Relaxed surfaces of Co5Ga (C2/m)

Miller indices refer to the conventional cell with roughly a = 7.9 Å, b = 3.5 Å, c = 5.0 Å, beta = 108.4°. A slab's termination, or an adsorbate's site, needn't be the most stable one. Unless it was free, the lattice is the bulk crystal's, which may come from another functional.

A (11-2) slab (30 Co and 6 Ga atoms, net moment 52.4 μB), relaxed in r2SCAN:
36
Lattice="4.3678 0 0 -0.0057 7.5446 0 0 0 24.3437" pbc="T T F"
Ga 2.182 3.729 6.759
Co 2.203 1.22 7.11
Co 4.346 2.435 7.081
Co 0.03 4.981 7.116
Co 2.21 6.263 7.09
Co 0 7.521 7.127
Co 0.764 1.312 9.047
Co 2.91 2.542 9.041
Co 2.886 0.018 9.058
Co 0.724 3.739 9.108
Co 2.887 4.989 9.082
Ga 0.705 6.293 9.142
Ga 3.66 1.267 11.124
Co 1.486 2.543 11.129
Co 3.68 3.811 11.117
Co 1.47 5.036 11.153
Co 3.618 6.26 11.169
Co 1.466 7.541 11.175
Co 0.02 0.008 13.19
Co 2.178 1.233 13.227
Co 0.004 2.501 13.215
Ga 2.198 3.777 13.219
Co 0.019 5.048 13.169
Co 2.235 6.328 13.175
Co 0.766 1.305 15.236
Ga 0.78 6.296 15.202
Co 2.971 0.055 15.261
Co 2.948 2.502 15.303
Co 0.726 3.732 15.296
Co 2.972 5.025 15.285
Co 1.46 0.063 17.228
Co 3.655 3.824 17.233
Co 1.484 5.067 17.217
Co 1.512 2.609 17.263
Co 3.642 6.325 17.253
Ga 3.676 1.315 17.584

A (310) slab (30 Co and 6 Ga atoms, net moment 52.2 μB), relaxed in r2SCAN:
36
Lattice="5.0373 0 0 1.2773 6.5409 0 0 0 24.3642" pbc="T T F"
Ga 3.807 0.732 6.741
Co 1.288 0.806 7.047
Co 2.526 2.921 7.115
Co 5.061 2.897 7.127
Co 1.324 5.101 7.18
Co 3.813 5.142 7.177
Co 2.519 1.415 9.044
Co 5.069 1.382 9.088
Co 1.276 3.641 9.088
Ga 3.796 3.618 9.145
Co 2.503 5.829 9.103
Co 5.105 5.822 9.11
Co 1.236 2.198 11.093
Ga 2.52 0.003 11.157
Co 5.036 0.011 11.17
Co 3.801 2.165 11.163
Co 5.078 4.343 11.187
Co 2.501 4.371 11.155
Co 1.236 0.74 13.201
Ga 2.517 2.903 13.208
Co 5.038 2.894 13.194
Co 1.237 5.103 13.177
Co 3.813 5.075 13.209
Co 3.802 0.707 13.272
Ga 2.519 5.829 15.22
Co 2.518 1.49 15.32
Co 5.005 1.523 15.276
Co 1.21 3.624 15.254
Co 3.812 3.617 15.261
Co 5.039 5.805 15.276
Co 5.014 0.008 17.237
Co 2.502 4.304 17.187
Co 4.991 4.345 17.185
Co 3.788 6.525 17.25
Co 3.75 2.099 17.317
Ga 1.23 2.173 17.624

A (001) slab (30 Co and 6 Ga atoms, net moment 51.8 μB), relaxed in r2SCAN:
36
Lattice="4.3678 0 0 -1.4674 6.5009 0 0 0 28.3362" pbc="T T F"
Ga -0.706 6.134 7.146
Co 0.015 1.935 7.971
Co 1.491 5.175 7.959
Co 2.231 0.981 8.644
Co -0.698 4.172 8.649
Co 1.482 3.234 9.316
Co 4.342 0.007 9.441
Co 3.595 2.292 10.162
Co 0.667 5.548 10.164
Co 2.888 4.546 10.949
Co 1.451 1.309 10.96
Ga 3.627 0.327 11.8
Ga 0.717 3.579 11.764
Co 2.904 2.606 12.604
Co -0.021 5.848 12.604
Co 0.74 1.621 13.408
Co 2.186 4.867 13.407
Co 2.892 0.658 14.174
Co -0.02 3.907 14.162
Co 2.132 2.944 14.928
Co -0.782 6.199 14.929
Co -0.032 1.958 15.732
Co 1.425 5.218 15.732
Ga -0.755 4.238 16.537
Ga 2.155 0.986 16.572
Co 4.352 0.019 17.387
Co 1.421 3.256 17.376
Co 3.645 2.273 18.174
Co 0.738 5.517 18.172
Co 2.898 4.558 18.895
Co 1.39 1.331 19.02
Co 3.57 0.393 19.688
Co 0.641 3.584 19.693
Co 2.857 2.63 20.365
Co -0.086 5.89 20.377
Ga 2.111 4.932 21.191

A (100) slab (30 Co and 6 Ga atoms, net moment 51.8 μB), relaxed in r2SCAN:
36
Lattice="5.0373 0 0 0 7.1186 0 0 0 25.3564" pbc="T T F"
Ga 2.437 -0.001 7.001
Co 4.959 0.002 7.252
Co 3.739 1.753 8.325
Co 3.74 5.367 8.322
Co 1.247 1.753 8.398
Co 1.246 5.368 8.4
Co 0.035 3.558 9.436
Co 2.499 3.559 9.454
Co 0.056 0.002 9.572
Co 2.49 0.002 9.581
Co 1.272 1.814 10.789
Ga 3.792 1.799 10.793
Co 1.27 5.306 10.79
Ga 3.79 5.32 10.786
Co 0.047 0 12.05
Co 0.048 3.559 12.031
Co 2.507 0.004 12.09
Co 2.517 3.556 12.09
Co 1.314 1.782 13.266
Co 3.784 1.78 13.326
Co 1.325 5.335 13.266
Co 3.785 5.339 13.307
Ga 0.041 0.019 14.571
Co 2.561 0.033 14.566
Ga 0.04 3.54 14.564
Co 2.56 3.525 14.568
Co 1.342 5.337 15.775
Co 3.776 5.337 15.784
Co 1.333 1.78 15.902
Co 3.797 1.781 15.921
Co 0.093 3.586 17.031
Co 2.585 3.586 16.959
Co 0.092 7.091 17.035
Co 2.586 7.09 16.956
Co 3.91 5.337 18.104
Ga 1.395 5.34 18.355

A (11-2) slab (25 Co and 5 Ga atoms, net moment 38.6 μB), relaxed in RPBE:
30
Lattice="4.3866 0 0 0.0118 7.6488 0 0 0 22.4101" pbc="T T F"
Ga 2.152 3.802 6.777
Co 2.184 1.232 7.122
Co 4.343 2.489 7.089
Co 4.358 5.097 7.113
Co 2.212 6.375 7.113
Co 4.374 7.646 7.105
Co 2.899 0.005 9.104
Co 0.745 1.298 9.089
Co 2.911 2.544 9.076
Co 0.721 3.754 9.136
Co 2.904 5.023 9.119
Ga 0.717 6.344 9.169
Ga 3.643 1.223 11.205
Co 1.471 2.517 11.168
Co 3.694 3.813 11.164
Co 1.456 5.047 11.205
Co 3.604 6.281 11.246
Co 1.44 7.577 11.242
Ga 2.194 3.75 13.241
Co 2.154 1.148 13.321
Co 4.387 2.441 13.306
Co 4.394 5.071 13.291
Co 2.191 6.341 13.274
Co 4.387 7.551 13.334
Co 0.716 1.213 15.288
Co 2.924 2.448 15.305
Co 0.7 3.719 15.297
Co 2.94 4.998 15.297
Co 2.955 7.605 15.321
Ga 0.759 6.293 15.633

A (11-2) slab with O added as an adsorbate (50 Co, 10 Ga and 1 O atoms, net moment 77.1 μB), relaxed in RPBE with the first 36 atoms held:
61
Lattice="-8.7732 0 0 4.3748 -7.6488 0 0 0 22.4101" pbc="T T F"
Ga -2.246 -3.847 5.527
Ga 2.141 -3.847 5.527
Co -4.442 -5.159 5.839
Co -0.055 -5.159 5.839
Co -2.214 -6.416 5.872
Co 2.172 -6.416 5.872
Co -4.427 -2.552 5.863
Co -0.04 -2.552 5.863
Co -6.573 -1.273 5.863
Co -2.187 -1.273 5.863
Co -4.411 -0.002 5.855
Co -0.025 -0.002 5.855
Co -3.653 -6.351 7.839
Co 0.734 -6.351 7.839
Co -1.487 -5.105 7.826
Co 2.899 -5.105 7.826
Co -1.5 -7.644 7.854
Co 2.887 -7.644 7.854
Co -3.678 -3.895 7.886
Co 0.709 -3.895 7.886
Co -5.881 -2.626 7.869
Co -1.494 -2.626 7.869
Ga -3.681 -1.305 7.919
Ga 0.705 -1.305 7.919
Co -2.927 -5.131 9.918
Co 1.46 -5.131 9.918
Co -5.091 -3.836 9.914
Co -0.704 -3.836 9.914
Ga -0.755 -6.426 9.955
Ga 3.631 -6.426 9.955
Co -2.943 -2.602 9.955
Co 1.444 -2.602 9.955
Co -5.181 -1.367 9.996
Co -0.794 -1.367 9.996
Co -7.345 -0.072 9.992
Co -2.958 -0.072 9.992
Ga -2.198 -3.895 12.034
Ga 2.187 -3.899 11.975
Co -0.009 -2.58 12.049
Co -6.595 -1.302 12.009
Co -2.194 -1.32 12.035
Co -2.234 -6.485 12.074
Co 2.143 -6.502 12.059
Co -4.389 -5.192 12.061
Co -0.018 -5.206 12.059
Co -4.388 -2.593 12.052
Co -4.397 -0.094 12.062
Co -0.006 -0.1 12.072
Co -3.712 -6.491 14.019
Co 0.709 -6.436 14.024
Co 2.913 -5.204 14.037
Co 0.751 -3.936 14.024
Co -5.859 -2.646 14.026
Co -5.845 -0.053 14.048
Co -1.449 -5.253 14.135
Co -3.738 -3.931 14.136
Co -1.442 -0.048 14.054
Co -1.47 -2.611 14.162
Ga -3.673 -1.311 14.327
Ga 0.738 -1.373 14.373
O -2.209 -3.979 15.241

A (11-2) slab with O added as an adsorbate (50 Co, 10 Ga and 1 O atoms, net moment 77.1 μB), relaxed in RPBE with the first 36 atoms held:
61
Lattice="-8.7732 0 0 4.3748 -7.6488 0 0 0 22.4101" pbc="T T F"
Ga -2.246 -3.847 5.527
Ga 2.141 -3.847 5.527
Co -4.442 -5.159 5.839
Co -0.055 -5.159 5.839
Co -2.214 -6.416 5.872
Co 2.172 -6.416 5.872
Co -4.427 -2.552 5.863
Co -0.04 -2.552 5.863
Co -6.573 -1.273 5.863
Co -2.187 -1.273 5.863
Co -4.411 -0.002 5.855
Co -0.025 -0.002 5.855
Co -3.653 -6.351 7.839
Co 0.734 -6.351 7.839
Co -1.487 -5.105 7.826
Co 2.899 -5.105 7.826
Co -1.5 -7.644 7.854
Co 2.887 -7.644 7.854
Co -3.678 -3.895 7.886
Co 0.709 -3.895 7.886
Co -5.881 -2.626 7.869
Co -1.494 -2.626 7.869
Ga -3.681 -1.305 7.919
Ga 0.705 -1.305 7.919
Co -2.927 -5.131 9.918
Co 1.46 -5.131 9.918
Co -5.091 -3.836 9.914
Co -0.704 -3.836 9.914
Ga -0.755 -6.426 9.955
Ga 3.631 -6.426 9.955
Co -2.943 -2.602 9.955
Co 1.444 -2.602 9.955
Co -5.181 -1.367 9.996
Co -0.794 -1.367 9.996
Co -7.345 -0.072 9.992
Co -2.958 -0.072 9.992
Co -4.39 -5.199 12.036
Ga -2.185 -3.892 12.047
Ga 2.17 -3.896 12.001
Co -4.383 -2.582 12.022
Co -6.588 -1.302 12.008
Co -2.203 -1.309 12.023
Co -2.241 -6.49 12.06
Co 2.144 -6.496 12.053
Co -0.016 -5.206 12.083
Co -0.001 -2.57 12.06
Co -4.395 -0.096 12.063
Co -0.008 -0.094 12.062
Co 0.739 -6.483 14.019
Co -3.688 -6.421 14.014
Co 2.901 -5.198 14.046
Co -3.769 -3.937 14.034
Co -5.85 -2.638 14.028
Co -5.81 -0.043 14.045
Co -1.439 -0.046 14.047
Co 0.724 -3.943 14.142
Co -1.436 -2.589 14.138
Co -1.475 -5.254 14.158
Ga -7.991 -1.296 14.329
Ga -3.637 -1.371 14.356
O -0.8 -3.942 15.268

A (11-2) slab with O added as an adsorbate (50 Co, 10 Ga and 1 O atoms, net moment 77.2 μB), relaxed in RPBE with the first 36 atoms held:
61
Lattice="-8.7732 0 0 4.3748 -7.6488 0 0 0 22.4101" pbc="T T F"
Ga -2.246 -3.847 5.527
Ga 2.141 -3.847 5.527
Co -4.442 -5.159 5.839
Co -0.055 -5.159 5.839
Co -2.214 -6.416 5.872
Co 2.172 -6.416 5.872
Co -4.427 -2.552 5.863
Co -0.04 -2.552 5.863
Co -6.573 -1.273 5.863
Co -2.187 -1.273 5.863
Co -4.411 -0.002 5.855
Co -0.025 -0.002 5.855
Co -3.653 -6.351 7.839
Co 0.734 -6.351 7.839
Co -1.487 -5.105 7.826
Co 2.899 -5.105 7.826
Co -1.5 -7.644 7.854
Co 2.887 -7.644 7.854
Co -3.678 -3.895 7.886
Co 0.709 -3.895 7.886
Co -5.881 -2.626 7.869
Co -1.494 -2.626 7.869
Ga -3.681 -1.305 7.919
Ga 0.705 -1.305 7.919
Co -2.927 -5.131 9.918
Co 1.46 -5.131 9.918
Co -5.091 -3.836 9.914
Co -0.704 -3.836 9.914
Ga -0.755 -6.426 9.955
Ga 3.631 -6.426 9.955
Co -2.943 -2.602 9.955
Co 1.444 -2.602 9.955
Co -5.181 -1.367 9.996
Co -0.794 -1.367 9.996
Co -7.345 -0.072 9.992
Co -2.958 -0.072 9.992
Ga -2.197 -3.909 11.99
Ga 2.188 -3.897 11.983
Co -4.381 -2.57 12.035
Co -0.012 -2.578 12.022
Co -6.59 -1.301 12.031
Co -2.209 -1.305 12.011
Co -2.242 -6.502 12.085
Co 2.142 -6.5 12.059
Co -4.389 -5.217 12.071
Co -0.012 -5.209 12.052
Co -4.409 -0.096 12.089
Co -0.008 -0.087 12.096
Co 0.757 -6.418 14.022
Co 2.917 -5.199 14.047
Co -3.727 -3.875 14.019
Co 0.69 -3.926 14.021
Co -5.85 -2.651 14.038
Co -1.476 -2.629 14.032
Co -3.718 -6.442 14.137
Co -1.472 -5.118 14.125
Co -5.843 -0.102 14.145
Co -1.457 -0.04 14.06
Ga 0.71 -1.405 14.331
Ga -3.648 -1.337 14.374
O -2.175 -6.391 15.245
